Relaxed structures: P42/mnm MgF2(101) on P63/m LaBr3(10-10)

3 cells of MgF2(101) on 2 of LaBr3(10-10), with [010] along [0001]; the film is strained by −1.6% and −3.3% in the plane and +1.9% along its normal. The learned potential PET-MAD placed the film on the substrate, for up to three pairs of terminations. DFT then relaxed up to 6 Å on each side of the interface, with the rest of the substrate held and the rest of the film rigid, and the same atoms of each slab alone.

The interface (36 Br, 96 F, 12 La and 48 Mg atoms), relaxed in r2SCAN+rVV10:
192
Lattice="4.5152 0 0 0 15.9461 0 0 0 53.76" pbc="T T F"
Br 1.13 4.936 6.726
Br 1.13 12.909 6.726
Br 1.13 1.825 8.194
Br 1.13 9.798 8.194
La 3.39 4.005 8.508
La 3.39 11.977 8.508
Br 3.39 7.08 8.803
Br 3.39 15.053 8.803
Br 1.129 4.815 10.464
Br 1.129 12.788 10.464
La 1.128 7.946 10.743
La 1.128 15.919 10.743
Br 3.385 2.066 10.982
Br 3.385 10.039 10.982
Br 3.386 6.712 12.45
Br 3.386 14.685 12.45
Br 1.129 1.261 13.641
Br 1.129 9.234 13.641
Br 1.129 5.865 15.108
Br 1.129 13.838 15.108
La 3.386 0 15.347
La 3.386 7.973 15.347
Br 3.386 3.139 15.703
Br 3.386 11.113 15.703
Br 1.129 0.847 17.293
Br 1.129 8.82 17.293
La 1.129 3.987 17.649
La 1.129 11.96 17.649
Br 3.386 6.095 17.888
Br 3.386 14.068 17.888
Br 3.386 2.725 19.355
Br 3.386 10.698 19.355
Br 1.129 5.248 20.546
Br 1.129 13.221 20.546
Br 1.106 1.901 22.1
Br 1.158 9.874 22.102
La 3.379 4.023 22.244
La 3.399 11.997 22.247
Br 3.409 7.173 22.545
Br 3.369 15.145 22.544
Br 1.13 4.792 24.129
Br 1.137 12.768 24.13
La 1.175 7.956 24.607
La 1.093 15.934 24.605
Br 3.321 2.076 25.076
Br 3.462 10.045 25.078
Br 3.443 6.551 25.962
Br 3.342 14.531 25.964
F 1.199 0.411 27.132
F 1.078 8.383 27.131
F 0.807 3.002 27.418
F 1.476 10.974 27.422
F 1.279 5.666 27.592
F 0.999 13.637 27.592
Mg 2.122 1.856 28.13
Mg 0.158 9.829 28.13
Mg 2.226 7.142 28.223
Mg 0.054 15.116 28.223
Mg 0.03 4.48 28.279
Mg 2.251 12.454 28.28
F 3.579 0.752 28.882
F 3.075 3.405 28.923
F 3.216 8.726 28.881
F 3.722 11.379 28.923
F 3.583 6.042 29.078
F 3.211 14.016 29.078
F 1.364 1.908 29.967
F 1.356 7.286 29.98
F 0.917 9.882 29.967
F 0.924 15.259 29.98
F 0.839 4.542 30.079
F 1.442 12.512 30.079
Mg 4.492 0.83 30.759
Mg 2.266 3.47 30.774
Mg 0.006 6.137 30.806
Mg 2.303 8.803 30.759
Mg 0.014 11.442 30.775
Mg 2.274 14.11 30.806
F 3.65 2.387 31.562
F 3.127 5.039 31.59
F 3.653 7.706 31.576
F 3.147 10.359 31.563
F 3.667 13.011 31.591
F 3.142 15.678 31.576
F 0.876 0.86 32.562
F 1.405 3.508 32.586
F 0.88 6.179 32.585
F 1.404 8.833 32.562
F 0.872 11.478 32.588
F 1.402 14.152 32.586
Mg 0.011 2.427 33.374
Mg 2.269 5.085 33.374
Mg 0.011 7.742 33.374
Mg 2.269 10.4 33.374
Mg 0.011 13.058 33.374
Mg 2.269 15.716 33.374
F 3.136 1.339 34.159
F 3.66 3.998 34.16
F 3.136 6.655 34.159
F 3.66 9.313 34.16
F 3.136 11.97 34.159
F 3.66 14.629 34.16
F 0.881 2.471 35.162
F 1.4 5.128 35.164
F 0.881 7.787 35.162
F 1.4 10.444 35.164
F 0.881 13.102 35.162
F 1.4 15.759 35.164
Mg 2.269 1.382 35.949
Mg 0.011 4.039 35.949
Mg 2.269 6.697 35.949
Mg 0.011 9.355 35.949
Mg 2.269 12.013 35.949
Mg 0.011 14.67 35.949
F 3.66 0.295 36.735
F 3.136 2.952 36.734
F 3.66 5.611 36.735
F 3.136 8.268 36.734
F 3.66 10.926 36.735
F 3.136 13.583 36.734
F 1.4 1.426 37.739
F 0.881 4.084 37.737
F 1.4 6.741 37.739
F 0.881 9.399 37.737
F 1.4 12.056 37.739
F 0.881 14.715 37.737
Mg 0.011 0.337 38.524
Mg 2.269 2.995 38.524
Mg 0.011 5.652 38.524
Mg 2.269 8.31 38.524
Mg 0.011 10.967 38.524
Mg 2.269 13.626 38.524
F 3.66 1.908 39.31
F 3.136 4.565 39.309
F 3.66 7.223 39.31
F 3.136 9.88 39.309
F 3.66 12.539 39.31
F 3.136 15.195 39.309
F 0.881 0.381 40.312
F 1.4 3.038 40.314
F 0.881 5.697 40.312
F 1.4 8.354 40.314
F 0.881 11.012 40.312
F 1.4 13.669 40.314
Mg 0.011 1.949 41.099
Mg 2.269 4.607 41.099
Mg 0.011 7.265 41.099
Mg 2.269 9.923 41.099
Mg 0.011 12.58 41.099
Mg 2.269 15.238 41.099
F 3.136 0.862 41.884
F 3.66 3.521 41.885
F 3.136 6.177 41.884
F 3.66 8.836 41.885
F 3.136 11.493 41.884
F 3.66 14.151 41.885
F 0.867 1.975 42.899
F 1.411 4.638 42.899
F 0.867 7.29 42.899
F 1.411 9.953 42.899
F 0.867 12.605 42.899
F 1.411 15.269 42.899
Mg 2.251 0.897 43.686
Mg 0.031 3.554 43.685
Mg 2.251 6.212 43.686
Mg 0.031 8.87 43.685
Mg 2.251 11.528 43.686
Mg 0.031 14.185 43.685
F 3.123 2.484 44.415
F 3.677 5.144 44.415
F 3.123 7.799 44.415
F 3.677 10.459 44.415
F 3.123 13.114 44.415
F 3.677 15.775 44.415
F 1.429 0.94 45.545
F 0.857 3.598 45.545
F 1.429 6.256 45.545
F 0.857 8.913 45.545
F 1.429 11.571 45.545
F 0.857 14.228 45.545
Mg 2.393 2.558 46.232
Mg 4.409 5.215 46.233
Mg 2.393 7.873 46.232
Mg 4.409 10.531 46.233
Mg 2.393 13.188 46.232
Mg 4.409 15.846 46.233
F 3.706 1.447 47.042
F 3.093 4.106 47.04
F 3.706 6.762 47.042
F 3.093 9.421 47.04
F 3.706 12.078 47.042
F 3.093 14.737 47.04

The strained slab of P42/mnm MgF2(101) alone (96 F and 48 Mg atoms), relaxed in r2SCAN+rVV10:
144
Lattice="4.5152 0 0 0 15.9461 0 0 0 33.6" pbc="T T F"
F 1.467 0.24 7.004
F 0.82 2.898 7.004
F 1.467 5.556 7.005
F 0.82 8.214 7.004
F 1.467 10.871 7.004
F 0.82 13.529 7.004
Mg 2.153 1.802 7.795
Mg 0.134 4.459 7.795
Mg 2.153 7.117 7.795
Mg 0.134 9.775 7.795
Mg 2.153 12.432 7.795
Mg 0.134 15.09 7.795
F 3.697 0.771 8.481
F 3.105 3.429 8.482
F 3.697 6.086 8.482
F 3.105 8.744 8.482
F 3.697 11.401 8.482
F 3.105 14.059 8.481
F 1.436 1.871 9.618
F 0.851 4.529 9.619
F 1.436 7.186 9.619
F 0.851 9.844 9.619
F 1.436 12.502 9.619
F 0.85 15.159 9.618
Mg 4.51 0.813 10.342
Mg 2.291 3.471 10.343
Mg 4.51 6.129 10.342
Mg 2.291 8.787 10.343
Mg 4.51 11.444 10.342
Mg 2.291 14.102 10.343
F 3.687 2.4 11.126
F 3.115 5.058 11.126
F 3.687 7.715 11.126
F 3.114 10.373 11.126
F 3.687 13.031 11.126
F 3.115 15.689 11.126
F 0.857 0.832 12.154
F 1.429 3.49 12.154
F 0.857 6.148 12.154
F 1.429 8.805 12.154
F 0.857 11.463 12.154
F 1.429 14.121 12.154
Mg 0.013 2.419 12.936
Mg 2.272 5.077 12.937
Mg 0.013 7.734 12.936
Mg 2.272 10.393 12.937
Mg 0.013 13.05 12.936
Mg 2.272 15.708 12.937
F 3.138 1.332 13.721
F 3.663 3.99 13.722
F 3.138 6.647 13.721
F 3.663 9.306 13.722
F 3.138 11.962 13.721
F 3.663 14.621 13.722
F 0.883 2.464 14.724
F 1.403 5.121 14.726
F 0.883 7.779 14.724
F 1.403 10.436 14.726
F 0.883 13.094 14.724
F 1.403 15.751 14.726
Mg 2.272 1.374 15.511
Mg 0.013 4.032 15.511
Mg 2.272 6.69 15.511
Mg 0.013 9.347 15.511
Mg 2.272 12.005 15.511
Mg 0.013 14.662 15.511
F 3.663 0.288 16.297
F 3.138 2.944 16.297
F 3.663 5.603 16.297
F 3.138 8.26 16.297
F 3.663 10.918 16.297
F 3.138 13.575 16.297
F 1.403 1.418 17.301
F 0.883 4.076 17.299
F 1.403 6.733 17.301
F 0.883 9.392 17.299
F 1.403 12.049 17.301
F 0.883 14.707 17.299
Mg 0.013 0.329 18.086
Mg 2.272 2.987 18.087
Mg 0.013 5.644 18.086
Mg 2.272 8.302 18.087
Mg 0.013 10.96 18.086
Mg 2.272 13.618 18.087
F 3.663 1.9 18.872
F 3.138 4.557 18.872
F 3.663 7.216 18.872
F 3.138 9.872 18.872
F 3.663 12.531 18.872
F 3.138 15.188 18.872
F 0.883 0.373 19.874
F 1.403 3.03 19.876
F 0.883 5.689 19.874
F 1.403 8.346 19.876
F 0.883 11.004 19.874
F 1.403 13.661 19.876
Mg 0.013 1.942 20.661
Mg 2.272 4.6 20.662
Mg 0.013 7.257 20.661
Mg 2.272 9.915 20.662
Mg 0.013 12.572 20.661
Mg 2.272 15.23 20.662
F 3.138 0.854 21.447
F 3.663 3.513 21.447
F 3.138 6.17 21.447
F 3.663 8.828 21.447
F 3.138 11.485 21.447
F 3.663 14.144 21.447
F 0.87 1.967 22.461
F 1.414 4.63 22.461
F 0.87 7.282 22.461
F 1.414 9.945 22.461
F 0.87 12.598 22.461
F 1.414 15.261 22.461
Mg 2.254 0.889 23.248
Mg 0.034 3.547 23.247
Mg 2.254 6.204 23.248
Mg 0.034 8.862 23.247
Mg 2.254 11.52 23.248
Mg 0.034 14.177 23.247
F 3.125 2.476 23.977
F 3.68 5.136 23.977
F 3.125 7.791 23.977
F 3.68 10.451 23.977
F 3.125 13.107 23.977
F 3.68 15.767 23.977
F 1.431 0.933 25.107
F 0.859 3.59 25.107
F 1.431 6.248 25.107
F 0.859 8.905 25.107
F 1.431 11.563 25.107
F 0.859 14.221 25.107
Mg 2.395 2.55 25.794
Mg 4.411 5.208 25.795
Mg 2.395 7.865 25.794
Mg 4.411 10.523 25.795
Mg 2.395 13.181 25.794
Mg 4.411 15.838 25.795
F 3.708 1.439 26.605
F 3.095 4.098 26.602
F 3.708 6.755 26.605
F 3.095 9.413 26.602
F 3.708 12.07 26.605
F 3.095 14.729 26.602
